Relaxed structures from a DFT study of an adlayer of CO on Mo/Si-terminated tetragonal MoSi2(110)

They can include metastable forms and reference structures, such as a clean host or a free molecule. Learned potentials proposed many of the starting structures, and made any amorphous part.

A slab (CMo28OSi56), relaxed in rev-vdW-DF2 with the first 42 atoms held:
86
Lattice="12.0174 0 0 -6.0044 10.4182 0 0 0 22.5" pbc="T T F"
Si 10.746 0.245 6
Mo 8.155 0.744 6
Si 5.564 1.243 6
Si 3.021 1.733 6
Mo 0.43 2.232 6
Si 9.857 2.732 6
Si 7.314 3.222 6
Mo 4.723 3.721 6
Si 2.132 4.22 6
Si -0.411 4.71 6
Mo -3.002 5.209 6
Si 6.424 5.708 6
Si 3.881 6.198 6
Mo 1.29 6.697 6
Si -1.301 7.197 6
Si -3.844 7.686 6
Mo 5.583 8.186 6
Si 2.992 8.685 6
Si 0.449 9.175 6
Mo -2.142 9.674 6
Si -4.733 10.173 6
Mo 0 0 8.274
Si 9.426 0.499 8.274
Si 6.884 0.989 8.274
Mo 4.293 1.488 8.274
Si 1.702 1.988 8.274
Si -0.841 2.477 8.274
Mo 8.585 2.977 8.274
Si 5.994 3.476 8.274
Si 3.451 3.966 8.274
Mo 0.86 4.465 8.274
Si -1.731 4.964 8.274
Si 7.744 5.454 8.274
Mo 5.153 5.953 8.274
Si 2.562 6.452 8.274
Si 0.019 6.942 8.274
Mo -2.572 7.441 8.274
Si 6.854 7.941 8.274
Si 4.312 8.431 8.274
Mo 1.721 8.93 8.274
Si -0.871 9.429 8.274
Si -3.413 9.919 8.274
Si 10.728 0.248 10.546
Mo 8.15 0.745 10.517
Mo 0.426 2.215 10.539
Mo 4.722 3.721 10.515
Mo -3.002 5.209 10.512
Mo 1.291 6.696 10.515
Mo 5.587 8.202 10.539
Mo -2.137 9.672 10.517
Si -4.715 10.17 10.546
Si 5.564 1.245 10.569
Si 3.023 1.733 10.575
Si 9.855 2.732 10.575
Si 7.313 3.224 10.568
Si 2.132 4.219 10.569
Si -0.411 4.708 10.568
Si 6.424 5.71 10.568
Si 3.882 6.199 10.569
Si -1.299 7.194 10.568
Si -3.841 7.686 10.575
Si 2.99 8.684 10.575
Si 0.449 9.172 10.569
Mo 4.293 1.491 12.723
Mo 8.582 2.98 12.724
Mo 0.858 4.459 12.721
Mo 5.155 5.959 12.721
Mo -2.569 7.437 12.723
Mo 1.72 8.926 12.723
Mo 0.001 0 12.773
Si 9.392 0.505 12.831
Si 6.906 0.984 12.828
Si 1.686 2.005 12.841
Si -0.823 2.488 12.847
Si 5.968 3.479 12.822
Si 3.483 3.967 12.826
Si -1.756 4.965 12.817
Si 7.769 5.452 12.817
Si 2.529 6.45 12.826
Si 0.045 6.939 12.822
Si 6.836 7.929 12.846
Si 4.326 8.413 12.841
Si -0.893 9.434 12.828
Si -3.379 9.912 12.831
C -5.999 10.412 14.793
O -5.994 10.409 15.953

A slab (CMo28OSi56), relaxed in rev-vdW-DF2 with the first 42 atoms held:
86
Lattice="12.0174 0 0 -6.0044 10.4182 0 0 0 22.5" pbc="T T F"
Si 10.746 0.245 6
Mo 8.155 0.744 6
Si 5.564 1.243 6
Si 3.021 1.733 6
Mo 0.43 2.232 6
Si 9.857 2.732 6
Si 7.314 3.222 6
Mo 4.723 3.721 6
Si 2.132 4.22 6
Si -0.411 4.71 6
Mo -3.002 5.209 6
Si 6.424 5.708 6
Si 3.881 6.198 6
Mo 1.29 6.697 6
Si -1.301 7.197 6
Si -3.844 7.686 6
Mo 5.583 8.186 6
Si 2.992 8.685 6
Si 0.449 9.175 6
Mo -2.142 9.674 6
Si -4.733 10.173 6
Mo 0 0 8.274
Si 9.426 0.499 8.274
Si 6.884 0.989 8.274
Mo 4.293 1.488 8.274
Si 1.702 1.988 8.274
Si -0.841 2.477 8.274
Mo 8.585 2.977 8.274
Si 5.994 3.476 8.274
Si 3.451 3.966 8.274
Mo 0.86 4.465 8.274
Si -1.731 4.964 8.274
Si 7.744 5.454 8.274
Mo 5.153 5.953 8.274
Si 2.562 6.452 8.274
Si 0.019 6.942 8.274
Mo -2.572 7.441 8.274
Si 6.854 7.941 8.274
Si 4.312 8.431 8.274
Mo 1.721 8.93 8.274
Si -0.871 9.429 8.274
Si -3.413 9.919 8.274
Mo 8.156 0.761 10.501
Mo 0.428 2.221 10.509
Mo 4.723 3.719 10.513
Mo 9.013 5.209 10.516
Mo 5.581 8.183 10.515
Mo -2.138 9.675 10.513
Si 10.74 0.242 10.551
Si 5.563 1.246 10.557
Si 3.014 1.732 10.565
Si 9.863 2.731 10.567
Si 7.313 3.225 10.562
Si 2.136 4.205 10.594
Si -0.422 4.699 10.596
Si 6.428 5.708 10.565
Si 3.885 6.19 10.557
Mo 1.29 6.69 10.583
Si -1.304 7.193 10.557
Si -3.845 7.689 10.564
Si 2.994 8.695 10.578
Si 0.452 9.188 10.577
Si -4.729 10.165 10.554
Mo 4.285 1.495 12.711
Mo 8.582 2.984 12.712
Mo 5.16 5.944 12.714
Mo -2.571 7.449 12.713
Mo 1.738 9.021 12.724
Mo 6.013 10.394 12.693
Si 9.43 0.526 12.791
Si 6.887 1.01 12.79
Si 1.666 1.954 12.821
Si -0.815 2.435 12.827
Si 5.973 3.472 12.819
Si 3.506 3.953 12.833
Mo 0.841 4.367 12.8
Si -1.79 4.969 12.839
Si 7.772 5.465 12.83
Si 6.84 7.933 12.815
Si 4.343 8.455 12.842
Si -0.892 9.473 12.838
Si -3.401 9.92 12.807
Si 2.676 6.533 12.868
Si -0.052 7.058 12.868
C 1.196 6.18 14.028
O 1.006 5.205 14.849

A slab (C3Mo28O3Si56), relaxed in rev-vdW-DF2 with the first 42 atoms held:
90
Lattice="12.0174 0 0 -6.0044 10.4182 0 0 0 22.5" pbc="T T F"
Si 10.746 0.245 6
Mo 8.155 0.744 6
Si 5.564 1.243 6
Si 3.021 1.733 6
Mo 0.43 2.232 6
Si 9.857 2.732 6
Si 7.314 3.222 6
Mo 4.723 3.721 6
Si 2.132 4.22 6
Si -0.411 4.71 6
Mo -3.002 5.209 6
Si 6.424 5.708 6
Si 3.881 6.198 6
Mo 1.29 6.697 6
Si -1.301 7.197 6
Si -3.844 7.686 6
Mo 5.583 8.186 6
Si 2.992 8.685 6
Si 0.449 9.175 6
Mo -2.142 9.674 6
Si -4.733 10.173 6
Mo 0 0 8.274
Si 9.426 0.499 8.274
Si 6.884 0.989 8.274
Mo 4.293 1.488 8.274
Si 1.702 1.988 8.274
Si -0.841 2.477 8.274
Mo 8.585 2.977 8.274
Si 5.994 3.476 8.274
Si 3.451 3.966 8.274
Mo 0.86 4.465 8.274
Si -1.731 4.964 8.274
Si 7.744 5.454 8.274
Mo 5.153 5.953 8.274
Si 2.562 6.452 8.274
Si 0.019 6.942 8.274
Mo -2.572 7.441 8.274
Si 6.854 7.941 8.274
Si 4.312 8.431 8.274
Mo 1.721 8.93 8.274
Si -0.871 9.429 8.274
Si -3.413 9.919 8.274
Mo 8.157 0.722 10.535
Mo 0.428 2.254 10.535
Mo 4.725 3.703 10.531
Si -0.43 4.716 10.549
Mo 9.011 5.21 10.513
Mo 1.29 6.697 10.547
Mo 5.587 8.184 10.512
Si 3.011 8.678 10.55
Mo -2.144 9.692 10.531
Si 10.747 0.245 10.574
Si 5.582 1.238 10.553
Si 3.003 1.739 10.553
Si 9.856 2.731 10.574
Si 7.316 3.217 10.574
Si 2.15 4.219 10.554
Si 6.428 5.706 10.568
Si 3.889 6.196 10.569
Si -1.308 7.198 10.57
Si -3.847 7.689 10.568
Si 0.431 9.175 10.553
Si -4.735 10.177 10.574
Mo 0.001 0.008 12.721
Mo 8.584 2.968 12.721
Mo 5.156 5.947 12.717
Mo -2.576 7.447 12.717
Si 9.405 0.514 12.848
Si 6.916 0.997 12.845
Mo 4.293 1.488 12.775
Si 1.67 1.977 12.843
Si -0.821 2.461 12.848
Si 5.983 3.495 12.841
Si 3.486 3.972 12.84
Mo 0.867 4.487 12.776
Si -1.775 4.964 12.832
Si 7.775 5.448 12.825
Si 2.571 6.455 12.825
Si 0.01 6.937 12.826
Si 6.823 7.946 12.825
Si 4.356 8.43 12.831
Mo 1.715 8.906 12.777
Si -0.904 9.422 12.841
Si -3.401 9.899 12.842
C 4.295 1.492 14.798
C 0.891 4.499 14.798
C 1.698 8.868 14.798
O 4.296 1.494 15.957
O 0.91 4.507 15.957
O 1.688 8.842 15.957

A slab (C3Mo28O3Si56), relaxed in rev-vdW-DF2 with the first 42 atoms held:
90
Lattice="12.0174 0 0 -6.0044 10.4182 0 0 0 22.5" pbc="T T F"
Si 10.746 0.245 6
Mo 8.155 0.744 6
Si 5.564 1.243 6
Si 3.021 1.733 6
Mo 0.43 2.232 6
Si 9.857 2.732 6
Si 7.314 3.222 6
Mo 4.723 3.721 6
Si 2.132 4.22 6
Si -0.411 4.71 6
Mo -3.002 5.209 6
Si 6.424 5.708 6
Si 3.881 6.198 6
Mo 1.29 6.697 6
Si -1.301 7.197 6
Si -3.844 7.686 6
Mo 5.583 8.186 6
Si 2.992 8.685 6
Si 0.449 9.175 6
Mo -2.142 9.674 6
Si -4.733 10.173 6
Mo 0 0 8.274
Si 9.426 0.499 8.274
Si 6.884 0.989 8.274
Mo 4.293 1.488 8.274
Si 1.702 1.988 8.274
Si -0.841 2.477 8.274
Mo 8.585 2.977 8.274
Si 5.994 3.476 8.274
Si 3.451 3.966 8.274
Mo 0.86 4.465 8.274
Si -1.731 4.964 8.274
Si 7.744 5.454 8.274
Mo 5.153 5.953 8.274
Si 2.562 6.452 8.274
Si 0.019 6.942 8.274
Mo -2.572 7.441 8.274
Si 6.854 7.941 8.274
Si 4.312 8.431 8.274
Mo 1.721 8.93 8.274
Si -0.871 9.429 8.274
Si -3.413 9.919 8.274
Mo 8.16 0.766 10.538
Mo 0.439 2.249 10.531
Si 7.295 3.226 10.549
Mo 4.723 3.72 10.516
Si 2.151 4.215 10.549
Si -0.421 4.713 10.548
Mo 9.008 5.21 10.542
Mo 1.292 6.68 10.534
Si -3.864 7.688 10.548
Mo 5.579 8.187 10.509
Mo -2.145 9.652 10.534
Si 10.746 0.248 10.575
Si 5.563 1.239 10.577
Si 3.022 1.727 10.575
Si 9.873 2.732 10.553
Si 6.416 5.711 10.57
Si 3.879 6.2 10.574
Si -1.284 7.191 10.553
Si 2.992 8.69 10.567
Si 0.451 9.176 10.574
Si -4.732 10.172 10.573
Mo 0.002 0.005 12.721
Mo 4.29 1.475 12.724
Mo 5.147 5.958 12.719
Mo 1.723 8.934 12.719
Si 9.399 0.491 12.849
Si 6.909 0.975 12.846
Si 1.684 1.981 12.843
Si -0.816 2.446 12.838
Mo 8.592 3 12.777
Si 5.95 3.479 12.839
Si 3.485 3.955 12.838
Mo 0.855 4.465 12.773
Si -1.73 4.967 12.817
Si 7.73 5.451 12.823
Si 2.545 6.476 12.846
Si 0.059 6.964 12.841
Mo -2.576 7.418 12.775
Si 6.814 7.952 12.83
Si 4.338 8.426 12.822
Si -0.894 9.446 12.846
Si -3.392 9.918 12.842
C 8.621 3.02 14.799
C 0.821 4.475 14.796
C -2.56 7.383 14.797
O 8.644 3.035 15.957
O 0.795 4.482 15.954
O -2.548 7.358 15.955

A slab (C7Mo28O7Si56), relaxed in rev-vdW-DF2 with the first 42 atoms held:
98
Lattice="12.0174 0 0 -6.0044 10.4182 0 0 0 22.5" pbc="T T F"
Si 10.746 0.245 6
Mo 8.155 0.744 6
Si 5.564 1.243 6
Si 3.021 1.733 6
Mo 0.43 2.232 6
Si 9.857 2.732 6
Si 7.314 3.222 6
Mo 4.723 3.721 6
Si 2.132 4.22 6
Si -0.411 4.71 6
Mo -3.002 5.209 6
Si 6.424 5.708 6
Si 3.881 6.198 6
Mo 1.29 6.697 6
Si -1.301 7.197 6
Si -3.844 7.686 6
Mo 5.583 8.186 6
Si 2.992 8.685 6
Si 0.449 9.175 6
Mo -2.142 9.674 6
Si -4.733 10.173 6
Mo 0 0 8.274
Si 9.426 0.499 8.274
Si 6.884 0.989 8.274
Mo 4.293 1.488 8.274
Si 1.702 1.988 8.274
Si -0.841 2.477 8.274
Mo 8.585 2.977 8.274
Si 5.994 3.476 8.274
Si 3.451 3.966 8.274
Mo 0.86 4.465 8.274
Si -1.731 4.964 8.274
Si 7.744 5.454 8.274
Mo 5.153 5.953 8.274
Si 2.562 6.452 8.274
Si 0.019 6.942 8.274
Mo -2.572 7.441 8.274
Si 6.854 7.941 8.274
Si 4.312 8.431 8.274
Mo 1.721 8.93 8.274
Si -0.871 9.429 8.274
Si -3.413 9.919 8.274
Mo 8.155 0.744 10.547
Mo 0.43 2.232 10.547
Mo 4.723 3.721 10.547
Mo -3.002 5.209 10.547
Mo 1.29 6.697 10.547
Mo 5.583 8.186 10.547
Mo -2.142 9.674 10.547
Si 10.733 0.247 10.553
Si 5.577 1.241 10.553
Si 3.008 1.736 10.553
Si 9.869 2.729 10.553
Si 7.301 3.224 10.553
Si 2.145 4.217 10.553
Si -0.424 4.712 10.553
Si 6.437 5.705 10.553
Si 3.869 6.201 10.553
Si -1.288 7.194 10.553
Si -3.856 7.689 10.553
Si 3.005 8.682 10.553
Si 0.436 9.177 10.553
Si -4.72 10.171 10.553
Mo 0 -0.001 12.778
Si 9.416 0.502 12.838
Si 6.894 0.986 12.838
Mo 4.293 1.488 12.778
Si 1.691 1.99 12.838
Si -0.831 2.474 12.838
Mo 8.585 2.977 12.778
Si 5.984 3.479 12.838
Si 3.462 3.962 12.838
Mo 0.86 4.465 12.778
Si -1.741 4.967 12.837
Si 7.754 5.451 12.837
Mo 5.153 5.953 12.778
Si 2.552 6.455 12.837
Si 0.029 6.939 12.837
Mo -2.572 7.441 12.778
Si 6.845 7.943 12.836
Si 4.321 8.428 12.836
Mo 1.72 8.929 12.778
Si -0.88 9.432 12.837
Si -3.403 9.916 12.837
C 4.292 1.483 14.801
C 8.586 2.981 14.801
C 0.86 4.465 14.801
C 5.154 5.959 14.801
C -2.572 7.444 14.801
C 1.719 8.924 14.801
C 6.012 10.412 14.801
O 4.291 1.48 15.958
O 8.586 2.984 15.958
O 0.86 4.466 15.958
O 5.154 5.964 15.958
O -2.572 7.446 15.958
O 1.719 8.921 15.958
O 6.012 10.408 15.958

A slab (C7Mo28O7Si56), relaxed in rev-vdW-DF2 with the first 42 atoms held:
98
Lattice="12.0174 0 0 -6.0044 10.4182 0 0 0 22.5" pbc="T T F"
Si 10.746 0.245 6
Mo 8.155 0.744 6
Si 5.564 1.243 6
Si 3.021 1.733 6
Mo 0.43 2.232 6
Si 9.857 2.732 6
Si 7.314 3.222 6
Mo 4.723 3.721 6
Si 2.132 4.22 6
Si -0.411 4.71 6
Mo -3.002 5.209 6
Si 6.424 5.708 6
Si 3.881 6.198 6
Mo 1.29 6.697 6
Si -1.301 7.197 6
Si -3.844 7.686 6
Mo 5.583 8.186 6
Si 2.992 8.685 6
Si 0.449 9.175 6
Mo -2.142 9.674 6
Si -4.733 10.173 6
Mo 0 0 8.274
Si 9.426 0.499 8.274
Si 6.884 0.989 8.274
Mo 4.293 1.488 8.274
Si 1.702 1.988 8.274
Si -0.841 2.477 8.274
Mo 8.585 2.977 8.274
Si 5.994 3.476 8.274
Si 3.451 3.966 8.274
Mo 0.86 4.465 8.274
Si -1.731 4.964 8.274
Si 7.744 5.454 8.274
Mo 5.153 5.953 8.274
Si 2.562 6.452 8.274
Si 0.019 6.942 8.274
Mo -2.572 7.441 8.274
Si 6.854 7.941 8.274
Si 4.312 8.431 8.274
Mo 1.721 8.93 8.274
Si -0.871 9.429 8.274
Si -3.413 9.919 8.274
Mo 8.156 0.745 10.547
Mo 0.431 2.233 10.546
Mo 4.723 3.721 10.546
Mo -3.002 5.21 10.546
Mo 1.291 6.698 10.547
Mo 5.584 8.186 10.547
Mo -2.141 9.675 10.547
Si 10.734 0.248 10.553
Si 5.578 1.241 10.553
Si 3.009 1.736 10.553
Si 9.87 2.73 10.553
Si 7.302 3.225 10.552
Si 2.145 4.218 10.553
Si -0.423 4.713 10.553
Si 6.438 5.706 10.554
Si 3.869 6.201 10.552
Si -1.287 7.194 10.553
Si -3.856 7.689 10.552
Si 3.006 8.683 10.553
Si 0.437 9.178 10.553
Si -4.719 10.171 10.553
Mo 0.001 0.001 12.778
Si 9.416 0.502 12.837
Si 6.894 0.986 12.836
Mo 4.294 1.489 12.778
Si 1.691 1.992 12.837
Si -0.831 2.475 12.838
Mo 8.586 2.977 12.777
Si 5.984 3.479 12.835
Si 3.461 3.964 12.838
Mo 0.861 4.466 12.778
Si -1.742 4.968 12.836
Si 7.754 5.452 12.838
Mo 5.155 5.954 12.778
Si 2.552 6.456 12.836
Si 0.028 6.94 12.838
Mo -2.571 7.442 12.777
Si 6.844 7.944 12.836
Si 4.322 8.428 12.838
Mo 1.721 8.931 12.778
Si -0.881 9.433 12.836
Si -3.403 9.917 12.837
C -0.001 0 14.801
C 4.293 1.487 14.801
C 8.579 2.974 14.801
C 0.856 4.466 14.801
C 5.167 5.947 14.801
C -2.576 7.442 14.801
C 1.715 8.931 14.801
O 12.014 0 15.957
O 4.291 1.485 15.957
O 8.573 2.974 15.957
O 0.851 4.466 15.957
O 5.179 5.942 15.957
O -2.581 7.441 15.957
O 1.71 8.932 15.958

A slab (C8Mo28O8Si56), relaxed in rev-vdW-DF2 with the first 42 atoms held:
100
Lattice="12.0174 0 0 -6.0044 10.4182 0 0 0 22.5" pbc="T T F"
Si 10.746 0.245 6
Mo 8.155 0.744 6
Si 5.564 1.243 6
Si 3.021 1.733 6
Mo 0.43 2.232 6
Si 9.857 2.732 6
Si 7.314 3.222 6
Mo 4.723 3.721 6
Si 2.132 4.22 6
Si -0.411 4.71 6
Mo -3.002 5.209 6
Si 6.424 5.708 6
Si 3.881 6.198 6
Mo 1.29 6.697 6
Si -1.301 7.197 6
Si -3.844 7.686 6
Mo 5.583 8.186 6
Si 2.992 8.685 6
Si 0.449 9.175 6
Mo -2.142 9.674 6
Si -4.733 10.173 6
Mo 0 0 8.274
Si 9.426 0.499 8.274
Si 6.884 0.989 8.274
Mo 4.293 1.488 8.274
Si 1.702 1.988 8.274
Si -0.841 2.477 8.274
Mo 8.585 2.977 8.274
Si 5.994 3.476 8.274
Si 3.451 3.966 8.274
Mo 0.86 4.465 8.274
Si -1.731 4.964 8.274
Si 7.744 5.454 8.274
Mo 5.153 5.953 8.274
Si 2.562 6.452 8.274
Si 0.019 6.942 8.274
Mo -2.572 7.441 8.274
Si 6.854 7.941 8.274
Si 4.312 8.431 8.274
Mo 1.721 8.93 8.274
Si -0.871 9.429 8.274
Si -3.413 9.919 8.274
Si 10.745 0.253 10.525
Si 5.569 1.244 10.533
Si 3.003 1.734 10.546
Si 2.15 4.219 10.546
Si -0.416 4.71 10.533
Si 6.425 5.701 10.525
Si 3.867 6.2 10.541
Mo 1.293 6.701 10.546
Si -1.285 7.194 10.542
Si -3.858 7.693 10.543
Mo 5.583 8.186 10.548
Si 3.006 8.679 10.543
Si 0.433 9.178 10.542
Mo -2.145 9.671 10.546
Si -4.719 10.172 10.541
Mo 8.158 0.757 10.576
Mo 0.424 2.237 10.56
Si 9.865 2.729 10.571
Si 7.305 3.224 10.571
Mo 4.729 3.716 10.561
Mo 9.013 5.197 10.576
Si 9.485 0.386 12.77
Si 6.804 0.932 12.802
Mo 4.277 1.471 12.776
Si 1.698 1.994 12.84
Si 3.455 3.96 12.84
Mo 0.876 4.483 12.776
Si -1.651 5.022 12.802
Si 7.686 5.568 12.771
Mo 5.151 5.956 12.776
Si 2.559 6.454 12.814
Si 0.048 6.957 12.824
Mo -2.572 7.436 12.78
Si 6.837 7.973 12.834
Si 4.329 8.399 12.834
Mo 1.721 8.935 12.78
Si -0.9 9.415 12.825
Si -3.41 9.918 12.815
Mo -6.003 10.416 12.776
Si -0.785 2.484 12.865
Mo 8.585 2.977 12.946
Si 5.938 3.471 12.865
C 8.561 1.789 14.577
C 8.61 4.164 14.577
C 4.226 1.409 14.799
C 0.927 4.553 14.799
C 5.125 5.996 14.803
C -2.567 7.537 14.801
C 1.717 8.836 14.801
C -5.978 10.383 14.803
O 8.587 1.334 15.651
O 8.585 4.62 15.651
O 4.197 1.378 15.954
O 0.956 4.589 15.954
O 5.102 6.02 15.957
O -2.56 7.608 15.954
O 1.712 8.767 15.954
O -5.957 10.366 15.958

A slab (C8Mo28O8Si56), relaxed in rev-vdW-DF2 with the first 42 atoms held:
100
Lattice="12.0174 0 0 -6.0044 10.4182 0 0 0 22.5" pbc="T T F"
Si 10.746 0.245 6
Mo 8.155 0.744 6
Si 5.564 1.243 6
Si 3.021 1.733 6
Mo 0.43 2.232 6
Si 9.857 2.732 6
Si 7.314 3.222 6
Mo 4.723 3.721 6
Si 2.132 4.22 6
Si -0.411 4.71 6
Mo -3.002 5.209 6
Si 6.424 5.708 6
Si 3.881 6.198 6
Mo 1.29 6.697 6
Si -1.301 7.197 6
Si -3.844 7.686 6
Mo 5.583 8.186 6
Si 2.992 8.685 6
Si 0.449 9.175 6
Mo -2.142 9.674 6
Si -4.733 10.173 6
Mo 0 0 8.274
Si 9.426 0.499 8.274
Si 6.884 0.989 8.274
Mo 4.293 1.488 8.274
Si 1.702 1.988 8.274
Si -0.841 2.477 8.274
Mo 8.585 2.977 8.274
Si 5.994 3.476 8.274
Si 3.451 3.966 8.274
Mo 0.86 4.465 8.274
Si -1.731 4.964 8.274
Si 7.744 5.454 8.274
Mo 5.153 5.953 8.274
Si 2.562 6.452 8.274
Si 0.019 6.942 8.274
Mo -2.572 7.441 8.274
Si 6.854 7.941 8.274
Si 4.312 8.431 8.274
Mo 1.721 8.93 8.274
Si -0.871 9.429 8.274
Si -3.413 9.919 8.274
Mo 8.156 0.746 10.54
Si 9.871 2.728 10.546
Si 7.3 3.221 10.542
Mo 4.723 3.722 10.541
Si 2.144 4.216 10.546
Si -0.422 4.717 10.541
Mo 9.016 5.204 10.542
Si 6.438 5.707 10.543
Si 3.866 6.2 10.549
Mo 1.293 6.698 10.543
Si 3.006 8.683 10.544
Si -4.721 10.17 10.547
Si 10.735 0.246 10.562
Si 5.573 1.24 10.559
Si 3.013 1.727 10.561
Mo 0.433 2.231 10.553
Si -1.291 7.196 10.561
Si -3.849 7.695 10.562
Mo 5.587 8.185 10.554
Si 0.434 9.178 10.556
Mo -2.135 9.672 10.555
Mo 11.989 0.005 12.796
Si 9.398 0.507 12.819
Si 6.895 0.98 12.828
Mo 4.307 1.51 12.791
Si 1.692 1.99 12.833
Si -0.831 2.48 12.83
Mo 8.585 2.982 12.772
Si 6 3.49 12.803
Si 3.445 3.97 12.815
Mo 0.855 4.472 12.771
Si -1.728 4.949 12.803
Si 7.74 5.455 12.815
Mo 5.148 5.939 12.771
Si 2.548 6.455 12.833
Si 0.037 6.949 12.829
Mo -2.566 7.415 12.792
Si 6.84 7.939 12.836
Si 4.316 8.414 12.832
Mo 1.732 8.93 12.772
Si -0.876 9.431 12.865
Si -3.431 9.921 13.046
C 11.686 0.051 14.791
C 4.502 1.791 14.779
C 8.601 3.027 14.797
C 0.852 4.426 14.794
C 5.146 5.925 14.794
C -2.475 7.086 14.78
C 1.716 8.931 14.796
C -3.431 9.922 14.913
O 11.479 0.084 15.93
O 4.625 1.954 15.92
O 0.856 4.391 15.95
O -2.413 6.892 15.921
O 8.612 3.055 15.953
O 5.145 5.918 15.951
O 1.701 8.931 15.952
O -3.385 9.913 16.062

A slab (C8Mo28O8Si56), relaxed in rev-vdW-DF2 with the first 42 atoms held:
100
Lattice="12.0174 0 0 -6.0044 10.4182 0 0 0 22.5" pbc="T T F"
Si 10.746 0.245 6
Mo 8.155 0.744 6
Si 5.564 1.243 6
Si 3.021 1.733 6
Mo 0.43 2.232 6
Si 9.857 2.732 6
Si 7.314 3.222 6
Mo 4.723 3.721 6
Si 2.132 4.22 6
Si -0.411 4.71 6
Mo -3.002 5.209 6
Si 6.424 5.708 6
Si 3.881 6.198 6
Mo 1.29 6.697 6
Si -1.301 7.197 6
Si -3.844 7.686 6
Mo 5.583 8.186 6
Si 2.992 8.685 6
Si 0.449 9.175 6
Mo -2.142 9.674 6
Si -4.733 10.173 6
Mo 0 0 8.274
Si 9.426 0.499 8.274
Si 6.884 0.989 8.274
Mo 4.293 1.488 8.274
Si 1.702 1.988 8.274
Si -0.841 2.477 8.274
Mo 8.585 2.977 8.274
Si 5.994 3.476 8.274
Si 3.451 3.966 8.274
Mo 0.86 4.465 8.274
Si -1.731 4.964 8.274
Si 7.744 5.454 8.274
Mo 5.153 5.953 8.274
Si 2.562 6.452 8.274
Si 0.019 6.942 8.274
Mo -2.572 7.441 8.274
Si 6.854 7.941 8.274
Si 4.312 8.431 8.274
Mo 1.721 8.93 8.274
Si -0.871 9.429 8.274
Si -3.413 9.919 8.274
Si 10.732 0.246 10.541
Mo 8.158 0.748 10.546
Si 5.58 1.24 10.541
Si 3.007 1.739 10.543
Mo 0.43 2.232 10.547
Si 9.871 2.726 10.543
Si 7.298 3.224 10.541
Mo 4.72 3.717 10.546
Si 2.146 4.218 10.541
Si -0.413 4.717 10.526
Si 6.428 5.709 10.531
Si 3.863 6.199 10.547
Si 3.011 8.684 10.547
Si 0.445 9.174 10.531
Si -4.732 10.166 10.526
Mo -3 5.221 10.577
Mo 1.284 6.702 10.561
Si -1.292 7.194 10.572
Si -3.853 7.689 10.572
Mo 5.589 8.181 10.561
Mo -2.144 9.661 10.577
Mo -0.002 0.004 12.776
Si 9.424 0.5 12.814
Si 6.914 1.004 12.825
Mo 4.291 1.482 12.78
Si 1.684 2.018 12.832
Si -0.824 2.447 12.832
Mo 8.586 2.982 12.78
Si 5.964 3.46 12.825
Si 3.453 3.965 12.814
Mo 0.862 4.46 12.776
Si -1.672 4.856 12.773
Si 7.661 5.393 12.798
Mo 5.138 5.936 12.776
Si 2.557 6.458 12.841
Si 4.316 8.425 12.841
Mo 1.735 8.947 12.776
Si -0.788 9.489 12.798
Si -3.472 10.027 12.773
Si 0.075 6.946 12.866
Mo -2.572 7.441 12.945
Si 6.798 7.937 12.866
C -2.644 6.257 14.578
C -2.5 8.626 14.577
C -0.023 0.052 14.802
C 4.291 1.587 14.801
C 8.587 2.879 14.801
C 0.884 4.413 14.802
C 5.081 5.86 14.799
C 1.792 9.023 14.799
O -2.644 5.805 15.653
O -2.5 9.078 15.653
O -0.041 0.08 15.957
O 4.291 1.659 15.954
O 8.587 2.807 15.954
O 0.902 4.386 15.957
O 5.047 5.821 15.954
O 1.826 9.062 15.954
